Relaxed structures: P6/mmm LaCu2(10-10) on P4mm BaTiO3(210)

2 cells of LaCu2(10-10) on 1 of BaTiO3(210), with [0001] along [001]; the film is strained by +4.9% and +3.8% in the plane and −4.9% along its normal. The learned potential PET-MAD placed the film on the substrate, for up to three pairs of terminations. DFT then relaxed up to 6 Å on each side of the interface, with the rest of the substrate held and the rest of the film rigid, and the same atoms of each slab alone.

The interface (11 Ba, 16 Cu, 8 La, 33 O and 11 Ti atoms), relaxed in r2SCAN+rVV10:
79
Lattice="4.0379 0 0 0 8.891 0 0 0 46.08" pbc="T T F"
O 1.963 1.147 6.734
Ba 4.011 5.435 6.867
O 3.969 2.899 7.522
O 1.975 7.042 7.588
Ti 2.055 2.573 7.711
Ba 0.012 0.02 8.166
O 1.955 4.552 8.321
Ti 2.047 6.312 9.298
O 3.962 6.265 9.329
O 1.974 1.81 9.373
O 1.954 8.04 10.216
Ba 0.009 3.605 10.268
Ti 2.115 0.859 11.134
O 3.939 0.886 11.095
O 1.971 5.321 11.135
O 1.974 2.667 12.005
Ba 0.013 7.113 12.005
O 1.974 0 12.894
Ti 2.087 4.446 12.894
O 3.953 4.446 12.894
Ba 0.013 1.778 13.783
O 1.974 6.224 13.783
O 1.974 3.556 14.672
Ti 2.087 8.002 14.672
O 3.953 8.002 14.672
O 1.974 0.889 15.561
Ba 0.013 5.335 15.561
Ti 2.087 2.667 16.45
O 3.953 2.667 16.45
O 1.974 7.113 16.45
Ba 0.013 0 17.339
O 1.974 4.446 17.339
O 1.974 1.778 18.228
Ti 2.087 6.224 18.228
O 3.953 6.224 18.228
Ba 0.013 3.556 19.117
O 1.974 8.002 19.117
Ti 2.087 0.889 20.006
O 3.953 0.889 20.006
O 1.974 5.335 20.006
O 1.993 2.669 20.941
Ba 4.034 7.125 20.866
Ti 1.996 4.47 21.719
O 1.981 0.032 21.822
O 4.011 4.457 21.82
Ba 4.025 1.771 22.591
O 1.997 6.226 22.709
Ti 1.999 7.954 23.558
O 1.994 3.619 23.658
O 4.01 8.019 23.657
Ba 4.015 5.373 24.378
O 1.994 0.808 24.61
Ti 2.004 2.561 25.168
O 4.014 2.572 25.377
O 1.986 7.278 25.376
La 4.018 8.669 26.087
La 4.024 3.767 27.507
Cu 2.002 1.73 28.105
Cu 2.008 6.19 28.059
Cu 2.006 8.42 29.036
Cu 2.005 4.011 29.451
La 4.024 6.313 30.359
La 4.024 1.691 30.508
Cu 2.005 8.438 31.551
Cu 2.006 4.021 31.761
Cu 2.005 1.793 32.759
Cu 2.005 6.238 32.759
La 4.024 4.016 33.966
La 4.024 8.461 33.966
Cu 2.005 1.793 35.172
Cu 2.005 6.239 35.172
Cu 2.002 4.015 36.285
Cu 2.002 8.46 36.285
La 4.027 1.791 37.493
La 4.027 6.237 37.493
Cu 2.006 4.006 38.693
Cu 2.006 8.452 38.693
Cu 2.008 1.784 39.61
Cu 2.008 6.229 39.61

The slab of P4mm BaTiO3(210) alone (11 Ba, 33 O and 11 Ti atoms), relaxed in r2SCAN+rVV10:
55
Lattice="4.0379 0 0 0 8.891 0 0 0 32" pbc="T T F"
O 1.963 1.147 6.549
Ba 4.011 5.435 6.682
O 3.969 2.899 7.338
O 1.975 7.042 7.403
Ti 2.055 2.573 7.526
Ba 0.012 0.02 7.981
O 1.955 4.552 8.137
Ti 2.047 6.312 9.113
O 3.962 6.265 9.145
O 1.974 1.81 9.188
O 1.954 8.04 10.031
Ba 0.009 3.605 10.084
Ti 2.115 0.859 10.949
O 3.939 0.886 10.911
O 1.971 5.321 10.95
O 1.974 2.667 11.82
Ba 0.013 7.113 11.82
O 1.974 0 12.709
Ti 2.087 4.446 12.709
O 3.953 4.446 12.709
Ba 0.013 1.778 13.598
O 1.974 6.224 13.598
O 1.974 3.556 14.487
Ti 2.087 8.002 14.487
O 3.953 8.002 14.487
O 1.974 0.889 15.377
Ba 0.013 5.335 15.377
Ti 2.087 2.667 16.266
O 3.953 2.667 16.266
O 1.974 7.113 16.266
Ba 0.013 0 17.155
O 1.974 4.446 17.155
O 1.974 1.778 18.044
Ti 2.087 6.224 18.044
O 3.953 6.224 18.044
Ba 0.013 3.556 18.933
O 1.974 8.002 18.933
Ti 2.087 0.889 19.822
O 3.953 0.889 19.822
O 1.974 5.335 19.822
O 1.963 2.713 20.754
Ba 0.009 7.174 20.75
O 1.968 0.068 21.523
Ti 2.092 4.509 21.533
O 3.936 4.429 21.672
Ba 0.006 1.694 22.439
O 1.955 6.172 22.465
O 3.951 7.966 23.338
O 1.953 3.555 23.619
Ti 2.08 7.894 23.566
O 1.979 0.908 24.283
Ba 4.028 5.412 24.363
Ti 2.062 2.474 25.032
O 1.998 6.937 25.009
O 3.869 2.76 25.462

The strained slab of P6/mmm LaCu2(10-10) alone (16 Cu and 8 La atoms), relaxed in r2SCAN+rVV10:
24
Lattice="4.0379 0 0 0 8.891 0 0 0 25.6" pbc="T T F"
La 4.032 4.005 6.538
La 4.033 8.448 6.538
Cu 2.015 1.785 7.461
Cu 2.014 6.231 7.46
Cu 2.015 4.009 8.62
Cu 2.015 8.454 8.62
La 4.036 1.789 9.864
La 4.032 6.235 9.864
Cu 2.016 4.017 11.055
Cu 2.016 8.462 11.055
Cu 2.016 1.795 12.15
Cu 2.016 6.24 12.15
La 4.035 4.018 13.356
La 4.035 8.463 13.356
Cu 2.016 1.795 14.562
Cu 2.016 6.241 14.562
Cu 2.013 4.017 15.675
Cu 2.013 8.462 15.675
La 0.001 1.794 16.884
La 0.001 6.239 16.884
Cu 2.017 4.008 18.084
Cu 2.017 8.454 18.084
Cu 2.019 1.786 19.001
Cu 2.019 6.231 19.001

The interface (11 Ba, 16 Cu, 8 La, 33 O and 11 Ti atoms), relaxed in r2SCAN+rVV10:
79
Lattice="4.0379 0 0 0 8.891 0 0 0 46.08" pbc="T T F"
O 1.963 1.147 6.711
Ba 4.011 5.435 6.844
O 3.969 2.899 7.5
O 1.975 7.042 7.565
Ti 2.055 2.573 7.688
Ba 0.012 0.02 8.143
O 1.955 4.552 8.299
Ti 2.047 6.312 9.275
O 3.962 6.265 9.307
O 1.974 1.81 9.35
Ba 0.009 3.605 10.245
O 1.954 8.04 10.193
Ti 2.115 0.859 11.111
O 3.939 0.886 11.073
O 1.971 5.321 11.112
O 1.974 2.667 11.982
Ba 0.013 7.113 11.982
O 1.974 0 12.871
Ti 2.087 4.446 12.871
O 3.953 4.446 12.871
Ba 0.013 1.778 13.76
O 1.974 6.224 13.76
O 1.974 3.556 14.649
Ti 2.087 8.002 14.649
O 3.953 8.002 14.649
O 1.974 0.889 15.538
Ba 0.013 5.335 15.538
Ti 2.087 2.667 16.428
O 3.953 2.667 16.428
O 1.974 7.113 16.428
Ba 0.013 0 17.317
O 1.974 4.446 17.317
O 1.974 1.778 18.206
Ti 2.087 6.224 18.206
O 3.953 6.224 18.206
Ba 0.013 3.556 19.095
O 1.974 8.002 19.095
Ti 2.087 0.889 19.984
O 3.953 0.889 19.984
O 1.974 5.335 19.984
O 1.971 2.693 20.904
Ba 0.019 7.149 20.879
Ti 2.083 4.474 21.695
O 1.984 0.023 21.763
O 3.947 4.464 21.786
Ba 4.034 1.716 22.599
O 1.97 6.223 22.713
O 3.952 7.974 23.535
O 1.942 3.63 23.578
Ti 2.131 7.967 23.623
O 1.895 0.883 24.415
Ba 0.011 5.375 24.384
Ti 2.025 2.6 25.092
O 3.905 2.671 25.338
O 2.079 7.233 25.464
Cu 1.699 0.207 26.318
Cu 1.805 4.505 27.001
La 3.437 7.084 27.546
La 3.873 2.517 27.781
Cu 1.692 0.402 28.749
Cu 1.604 4.94 29.231
Cu 1.61 7.202 30.028
Cu 1.728 2.6 30.067
La 3.679 0.428 31.221
La 3.643 4.909 31.355
Cu 1.643 2.679 32.48
Cu 1.643 7.124 32.48
Cu 1.643 0.456 33.597
Cu 1.643 4.901 33.597
La 3.662 2.679 34.803
La 3.662 7.124 34.803
Cu 1.644 0.458 36.029
Cu 1.644 4.904 36.029
Cu 1.645 2.679 37.083
Cu 1.645 7.125 37.083
La 3.655 0.447 38.311
La 3.655 4.892 38.311
Cu 1.632 2.664 39.411
Cu 1.632 7.11 39.411

The strained slab of P6/mmm LaCu2(10-10) alone (16 Cu and 8 La atoms), relaxed in r2SCAN+rVV10:
24
Lattice="4.0379 0 0 0 8.891 0 0 0 25.92" pbc="T T F"
Cu 1.647 0.477 6.566
Cu 1.647 4.923 6.566
La 3.667 2.702 7.694
La 3.667 7.148 7.694
Cu 1.65 0.482 8.893
Cu 1.65 4.928 8.893
Cu 1.65 2.705 9.956
Cu 1.65 7.151 9.956
La 3.67 0.482 11.213
La 3.67 4.928 11.213
Cu 1.653 2.708 12.394
Cu 1.653 7.153 12.394
Cu 1.653 0.485 13.511
Cu 1.653 4.93 13.511
La 3.672 2.708 14.718
La 3.672 7.153 14.718
Cu 1.654 0.487 15.944
Cu 1.654 4.933 15.944
Cu 1.655 2.708 16.997
Cu 1.655 7.154 16.997
La 3.665 0.476 18.226
La 3.665 4.921 18.226
Cu 1.642 2.694 19.326
Cu 1.642 7.139 19.326

The interface (11 Ba, 16 Cu, 8 La, 33 O and 11 Ti atoms), relaxed in r2SCAN+rVV10:
79
Lattice="4.0379 0 0 0 8.891 0 0 0 48" pbc="T T F"
O 3.878 2.6 7.409
Ti 2.057 2.871 7.841
O 1.995 7.292 7.852
Ba 4.03 8.812 8.49
O 1.975 4.438 8.588
O 1.952 1.781 9.242
Ti 2.083 6.333 9.297
O 3.945 6.262 9.523
Ba 0.004 3.646 10.43
O 1.95 8.058 10.4
O 3.93 0.906 11.193
Ti 2.094 0.82 11.331
O 1.968 5.273 11.344
O 1.96 2.625 12.116
Ba 0.011 7.054 12.112
O 1.974 0 13.044
Ti 2.087 4.446 13.044
O 3.953 4.446 13.044
Ba 0.013 1.778 13.933
O 1.974 6.224 13.933
O 1.974 3.556 14.822
Ti 2.087 8.002 14.822
O 3.953 8.002 14.822
O 1.974 0.889 15.711
Ba 0.013 5.335 15.711
Ti 2.087 2.667 16.6
O 3.953 2.667 16.6
O 1.974 7.113 16.6
Ba 0.013 0 17.489
O 1.974 4.446 17.489
O 1.974 1.778 18.378
Ti 2.087 6.224 18.378
O 3.953 6.224 18.378
Ba 0.013 3.556 19.268
O 1.974 8.002 19.268
Ti 2.087 0.889 20.157
O 3.953 0.889 20.157
O 1.974 5.335 20.157
Ba 4.035 7.132 21.015
O 1.986 2.683 21.097
O 1.973 0.032 21.933
Ti 2.016 4.471 21.872
O 3.995 4.448 21.988
Ba 4.026 1.772 22.797
O 1.988 6.219 22.809
Ti 2.012 7.924 23.675
O 3.994 8.003 23.663
O 1.986 3.605 23.872
Ba 4.015 5.365 24.624
O 1.989 0.933 24.689
O 1.981 7.095 25.402
Ti 2.006 2.676 25.464
O 3.997 2.672 25.737
Ba 4.014 8.789 26.143
O 1.98 4.123 26.822
Cu 1.972 6.306 27.472
La 4.002 3.69 28.119
Cu 1.985 1.249 28.242
La 3.963 7.998 29.399
Cu 1.942 5.859 29.939
Cu 1.905 1.461 30.501
Cu 1.922 3.746 31.187
Cu 1.932 8.018 31.408
La 3.938 5.771 32.455
La 3.926 1.465 32.613
Cu 1.911 3.616 33.741
Cu 1.911 8.061 33.741
Cu 1.911 1.393 34.858
Cu 1.911 5.838 34.858
La 3.931 3.616 36.065
La 3.931 8.061 36.065
Cu 1.912 1.395 37.291
Cu 1.912 5.84 37.291
Cu 1.913 3.616 38.345
Cu 1.913 8.062 38.345
La 3.924 1.383 39.573
La 3.924 5.829 39.573
Cu 1.901 3.601 40.673
Cu 1.901 8.047 40.673

The slab of P4mm BaTiO3(210) alone (11 Ba, 33 O and 11 Ti atoms), relaxed in r2SCAN+rVV10:
55
Lattice="4.0379 0 0 0 8.891 0 0 0 32" pbc="T T F"
O 3.878 2.6 6.548
Ti 2.057 2.871 6.98
O 1.995 7.292 6.992
Ba 4.03 8.812 7.629
O 1.975 4.438 7.727
O 1.952 1.781 8.382
Ti 2.083 6.333 8.436
O 3.945 6.262 8.662
O 1.95 8.058 9.539
Ba 0.004 3.646 9.569
O 3.93 0.906 10.332
Ti 2.094 0.82 10.47
O 1.968 5.273 10.483
O 1.96 2.625 11.255
Ba 0.011 7.054 11.251
O 1.974 0 12.183
Ti 2.087 4.446 12.183
O 3.953 4.446 12.183
Ba 0.013 1.778 13.072
O 1.974 6.224 13.072
O 1.974 3.556 13.961
Ti 2.087 8.002 13.961
O 3.953 8.002 13.961
O 1.974 0.889 14.851
Ba 0.013 5.335 14.851
Ti 2.087 2.667 15.74
O 3.953 2.667 15.74
O 1.974 7.113 15.74
Ba 0.013 0 16.629
O 1.974 4.446 16.629
O 1.974 1.778 17.518
Ti 2.087 6.224 17.518
O 3.953 6.224 17.518
Ba 0.013 3.556 18.407
O 1.974 8.002 18.407
Ti 2.087 0.889 19.296
O 3.953 0.889 19.296
O 1.974 5.335 19.296
O 1.972 2.682 20.177
Ba 0.013 7.131 20.205
Ti 2.115 4.475 21.043
O 1.975 0.028 21.059
O 3.939 4.454 21.097
Ba 0.005 1.733 21.916
O 1.96 6.195 21.983
O 1.97 3.538 22.816
Ti 2.046 7.902 22.907
O 3.968 7.966 22.873
O 1.962 0.786 23.876
Ba 0.006 5.304 24.038
Ti 2.038 2.749 24.461
O 3.976 2.435 24.622
O 1.978 7.179 24.611
Ba 4.015 8.836 25.323
O 1.963 4.134 25.496
